Relaxed structures: Fm-3m LiCl(100) on R-3m LiRhO2(0001)

6 cells of LiCl(100) on 10 of LiRhO2(0001), with [03-1] along [14-50]; the film is strained by +3.4% and −0.5% in the plane and −0.7% along its normal. The learned potential PET-MAD placed the film on the substrate, for up to three pairs of terminations. DFT then relaxed up to 6 Å on each side of the interface, with the rest of the substrate held and the rest of the film rigid, and the same atoms of each slab alone.

The interface (48 Cl, 88 Li, 80 O and 40 Rh atoms), relaxed in r2SCAN+rVV10:
256
Lattice="-6.0686 5.2556 0 -9.1029 -5.2556 0 0 0 51.2" pbc="T T F"
Li -12.137 -1.705 6.699
Li -9.103 -1.705 6.699
Li -6.069 -1.705 6.699
Li -3.034 -1.705 6.699
Li -6.069 3.55 6.699
O -10.621 -2.578 7.472
O -7.587 -2.578 7.472
O -4.553 -2.578 7.472
O -12.139 -0.034 7.543
O -9.104 -0.034 7.543
O -6.07 -0.034 7.543
O -3.036 -0.034 7.543
O -7.587 2.678 7.472
O -4.553 2.678 7.472
O -6.07 5.221 7.543
Rh -9.104 -3.509 8.562
Rh -13.656 -0.863 8.633
Rh -10.622 -0.863 8.633
Rh -7.587 -0.863 8.633
Rh -4.553 -0.863 8.633
Rh -1.519 -0.863 8.633
Rh -12.139 1.746 8.562
Rh -9.104 1.746 8.562
Rh -6.07 1.746 8.562
Rh -3.036 1.746 8.562
O -7.589 -4.343 9.666
O -12.138 -1.783 9.698
O -9.104 -1.783 9.698
O -6.07 -1.783 9.698
O -10.623 0.913 9.666
O -7.589 0.913 9.666
O -4.554 0.913 9.666
O -1.52 0.913 9.666
O -9.104 3.472 9.698
O -6.07 3.472 9.698
Li -10.617 -2.623 10.911
Li -7.582 -2.623 10.911
Li -4.548 -2.623 10.911
Li -15.166 -0.002 10.928
Li -12.132 -0.002 10.928
Li -9.098 -0.002 10.928
Li -6.063 -0.002 10.928
Li -3.029 -0.002 10.928
Li -7.582 2.633 10.911
Li -4.548 2.633 10.911
O -9.103 -3.504 12.147
O -6.069 -3.504 12.147
O -13.654 -0.876 12.147
O -10.62 -0.876 12.147
O -7.586 -0.876 12.147
O -4.551 -0.876 12.147
O -1.517 -0.876 12.147
O -9.103 1.752 12.147
O -6.069 1.752 12.147
O -3.034 1.752 12.147
Rh -7.586 -4.38 13.232
Rh -12.137 -1.752 13.232
Rh -9.103 -1.752 13.232
Rh -6.069 -1.752 13.232
Rh -3.034 -1.752 13.232
Rh -10.62 0.876 13.232
Rh -7.586 0.876 13.232
Rh -4.552 0.876 13.232
Rh -1.517 0.876 13.232
Rh -6.069 3.504 13.232
O -10.62 -2.628 14.316
O -7.586 -2.628 14.316
O -4.551 -2.628 14.316
O -12.137 0 14.316
O -9.103 0 14.316
O -6.069 0 14.316
O -3.034 0 14.316
O 0 0 14.316
O -7.586 2.628 14.316
O -4.551 2.628 14.316
Li -9.103 -3.504 15.56
Li -6.069 -3.504 15.56
Li -13.654 -0.876 15.56
Li -10.62 -0.876 15.56
Li -7.586 -0.876 15.56
Li -4.551 -0.876 15.56
Li -1.517 -0.876 15.56
Li -9.103 1.752 15.56
Li -6.069 1.752 15.56
Li -3.034 1.752 15.56
O -7.586 -4.38 16.804
O -12.137 -1.752 16.804
O -9.103 -1.752 16.804
O -6.069 -1.752 16.804
O -3.034 -1.752 16.804
O -10.62 0.876 16.804
O -7.586 0.876 16.804
O -4.552 0.876 16.804
O -1.517 0.876 16.804
O -6.069 3.504 16.804
Rh -10.62 -2.628 17.889
Rh -7.586 -2.628 17.889
Rh -4.551 -2.628 17.889
Rh -12.137 0 17.889
Rh -9.103 0 17.889
Rh -6.069 0 17.889
Rh -3.034 0 17.889
Rh 0 0 17.889
Rh -7.586 2.628 17.889
Rh -4.551 2.628 17.889
O -9.103 -3.504 18.974
O -6.069 -3.504 18.974
O -13.654 -0.876 18.974
O -10.62 -0.876 18.974
O -7.586 -0.876 18.974
O -4.551 -0.876 18.974
O -1.517 -0.876 18.974
O -9.103 1.752 18.974
O -6.069 1.752 18.974
O -3.034 1.752 18.974
Li -12.133 -1.766 20.222
Li -6.062 -1.773 20.236
Li -9.108 -1.748 20.218
Li -13.627 0.885 20.215
Li -10.602 0.887 20.222
Li -7.597 0.872 20.214
Li -4.571 0.868 20.209
Li -1.513 0.876 20.21
Li -9.088 3.506 20.235
Li -6.069 3.508 20.233
O -10.595 -2.604 21.43
O -9.104 -0.006 21.448
O -7.559 -2.642 21.457
O -4.599 -2.636 21.5
O -3.019 -0.055 21.493
O -12.157 -0.021 21.503
O -6.04 0.005 21.463
O -7.609 2.649 21.476
O -4.511 2.647 21.464
O -6.076 5.195 21.509
Rh -9.095 -3.515 22.515
Rh -10.607 -0.875 22.547
Rh -7.577 -0.863 22.538
Rh -9.109 1.735 22.546
Rh -6.056 1.746 22.53
Rh -3.01 1.731 22.521
Rh -13.644 -0.893 22.589
Rh -4.557 -0.871 22.584
Rh -12.157 1.73 22.582
Rh -7.597 4.36 22.602
O -12.093 -1.806 23.62
O -9.077 -1.775 23.581
O -6.111 -1.768 23.634
O -7.572 0.898 23.552
O -4.53 0.916 23.567
O -1.473 0.897 23.645
O -7.653 -4.382 23.674
O -10.61 0.877 23.672
O -9.128 3.44 23.681
O -6.064 3.462 23.734
Li -10.559 -2.628 24.547
Li -4.655 -2.528 24.552
Li -7.672 2.515 24.647
Li -4.456 2.554 24.595
Li -7.596 -2.691 24.691
Li -6.085 5.214 24.757
Li -10.42 0.175 25.474
Cl -5.686 -3.14 26.586
Cl -9.403 -2.461 26.584
Cl -12.994 -1.788 26.696
Cl -8.317 1.151 26.671
Cl -7.437 4.455 26.709
Cl -4.817 0.205 26.864
Li -6.945 -0.918 26.981
Li -3.527 -1.891 27.126
Li -2.574 1.404 27.058
Li -5.997 2.413 27.177
Li -9.359 -2.461 29.255
Li -12.827 -1.448 29.273
Cl -7.118 -1.144 29.325
Cl -10.631 -0.27 29.346
Li -11.966 1.806 29.307
Cl -8.098 -4.636 29.361
Cl -3.572 -2.025 29.42
Li -1.13 -0.63 29.395
Li -4.818 0.177 29.409
Li -8.492 0.998 29.379
Cl -2.521 1.475 29.386
Cl -6.117 2.356 29.445
Li -8.108 -4.648 31.889
Cl -5.833 -3.334 31.889
Cl -9.373 -2.458 31.889
Li -3.557 -2.02 31.889
Cl -12.913 -1.582 31.889
Li -7.097 -1.144 31.889
Cl -1.281 -0.706 31.889
Li -10.637 -0.269 31.889
Cl -4.821 0.169 31.889
Cl -8.361 1.045 31.889
Li -2.546 1.483 31.889
Li -6.086 2.359 31.889
Cl -8.108 -4.648 34.413
Li -5.833 -3.334 34.413
Li -9.373 -2.458 34.413
Cl -3.557 -2.02 34.413
Li -12.913 -1.582 34.413
Cl -7.097 -1.144 34.413
Li -1.281 -0.706 34.413
Cl -10.637 -0.269 34.413
Li -4.821 0.169 34.413
Li -8.361 1.045 34.413
Cl -2.546 1.483 34.413
Cl -6.086 2.359 34.413
Li -8.108 -4.648 36.937
Cl -5.833 -3.334 36.937
Cl -9.373 -2.458 36.937
Li -3.557 -2.02 36.937
Cl -12.913 -1.582 36.937
Li -7.097 -1.144 36.937
Cl -1.281 -0.706 36.937
Li -10.637 -0.269 36.937
Cl -4.821 0.169 36.937
Cl -8.361 1.045 36.937
Li -2.546 1.483 36.937
Li -6.086 2.359 36.937
Cl -8.108 -4.648 39.461
Li -5.833 -3.334 39.461
Li -9.373 -2.458 39.461
Cl -3.557 -2.02 39.461
Li -12.913 -1.582 39.461
Cl -7.097 -1.144 39.461
Li -1.281 -0.706 39.461
Cl -10.637 -0.269 39.461
Li -4.821 0.169 39.461
Li -8.361 1.045 39.461
Cl -2.546 1.483 39.461
Cl -6.086 2.359 39.461
Li -8.095 -4.637 42.023
Cl -5.835 -3.336 41.958
Cl -9.375 -2.46 41.958
Li -3.543 -2.01 42.023
Cl -12.915 -1.584 41.958
Li -7.083 -1.134 42.023
Cl -1.284 -0.708 41.958
Li -10.623 -0.258 42.023
Cl -4.824 0.168 41.958
Cl -8.364 1.044 41.958
Li -2.532 1.494 42.023
Li -6.072 2.37 42.023
Li -5.829 -3.328 44.373
Li -9.369 -2.452 44.373
Li -12.909 -1.576 44.373
Li -1.277 -0.7 44.373
Li -4.817 0.176 44.373
Li -8.357 1.051 44.373
Cl -8.107 -4.648 44.547
Cl -3.555 -2.021 44.547
Cl -7.095 -1.145 44.547
Cl -10.635 -0.269 44.547
Cl -2.544 1.483 44.547
Cl -6.084 2.359 44.547

The strained slab of Fm-3m LiCl(100) alone (48 Cl and 48 Li atoms), relaxed in r2SCAN+rVV10:
96
Lattice="-6.0686 5.2556 0 -9.1029 -5.2556 0 0 0 32" pbc="T T F"
Cl -5.833 -3.361 7.132
Cl -9.377 -2.485 7.133
Cl -12.916 -1.608 7.131
Cl -1.283 -0.735 7.132
Cl -4.82 0.145 7.13
Cl -8.363 1.017 7.132
Li -8.114 -4.668 7.315
Li -7.088 -1.154 7.314
Li -10.642 -0.291 7.311
Li -2.551 1.459 7.315
Li -6.067 2.344 7.316
Li -9.617 3.203 7.312
Li -5.827 -3.354 9.637
Li -9.377 -2.483 9.636
Li -12.9 -1.599 9.649
Li -1.278 -0.727 9.641
Li -4.825 0.143 9.644
Li -8.352 1.029 9.642
Cl -8.111 -4.674 9.716
Cl -3.558 -2.046 9.716
Cl -7.097 -1.168 9.714
Cl -10.639 -0.296 9.717
Cl -2.548 1.456 9.716
Cl -6.089 2.332 9.716
Li -8.11 -4.674 12.213
Cl -5.834 -3.36 12.213
Cl -9.374 -2.484 12.213
Li -3.558 -2.046 12.213
Cl -12.914 -1.608 12.213
Li -7.098 -1.17 12.213
Cl -1.282 -0.732 12.213
Li -10.638 -0.294 12.213
Cl -4.823 0.144 12.213
Cl -8.363 1.02 12.213
Li -2.547 1.458 12.213
Li -6.087 2.333 12.213
Cl -8.11 -4.674 14.736
Li -5.834 -3.36 14.736
Li -9.374 -2.484 14.736
Cl -3.558 -2.046 14.736
Li -12.914 -1.608 14.736
Cl -7.098 -1.17 14.736
Li -1.282 -0.732 14.736
Cl -10.638 -0.294 14.736
Li -4.823 0.144 14.736
Li -8.363 1.02 14.736
Cl -2.547 1.458 14.736
Cl -6.087 2.333 14.736
Li -8.11 -4.674 17.26
Cl -5.834 -3.36 17.26
Cl -9.374 -2.484 17.26
Li -3.558 -2.046 17.26
Cl -12.914 -1.608 17.26
Li -7.098 -1.17 17.26
Cl -1.282 -0.732 17.26
Li -10.638 -0.294 17.26
Cl -4.823 0.144 17.26
Cl -8.363 1.02 17.26
Li -2.547 1.458 17.26
Li -6.087 2.333 17.26
Cl -8.11 -4.674 19.784
Li -5.834 -3.36 19.784
Li -9.374 -2.484 19.784
Cl -3.558 -2.046 19.784
Li -12.914 -1.608 19.784
Cl -7.098 -1.17 19.784
Li -1.282 -0.732 19.784
Cl -10.638 -0.294 19.784
Li -4.823 0.144 19.784
Li -8.363 1.02 19.784
Cl -2.547 1.458 19.784
Cl -6.087 2.333 19.784
Li -8.096 -4.663 22.346
Cl -5.836 -3.362 22.281
Cl -9.376 -2.486 22.281
Li -3.544 -2.035 22.346
Cl -12.917 -1.61 22.281
Li -7.084 -1.16 22.346
Cl -1.285 -0.734 22.281
Li -10.624 -0.284 22.346
Cl -4.825 0.142 22.281
Cl -8.365 1.018 22.281
Li -2.533 1.468 22.346
Li -6.073 2.344 22.346
Li -5.83 -3.354 24.696
Li -9.37 -2.478 24.696
Li -12.91 -1.602 24.696
Li -1.278 -0.726 24.696
Li -4.818 0.15 24.696
Li -8.358 1.026 24.696
Cl -8.108 -4.674 24.87
Cl -3.557 -2.046 24.87
Cl -7.097 -1.17 24.87
Cl -10.637 -0.294 24.87
Cl -2.545 1.457 24.87
Cl -6.085 2.333 24.87
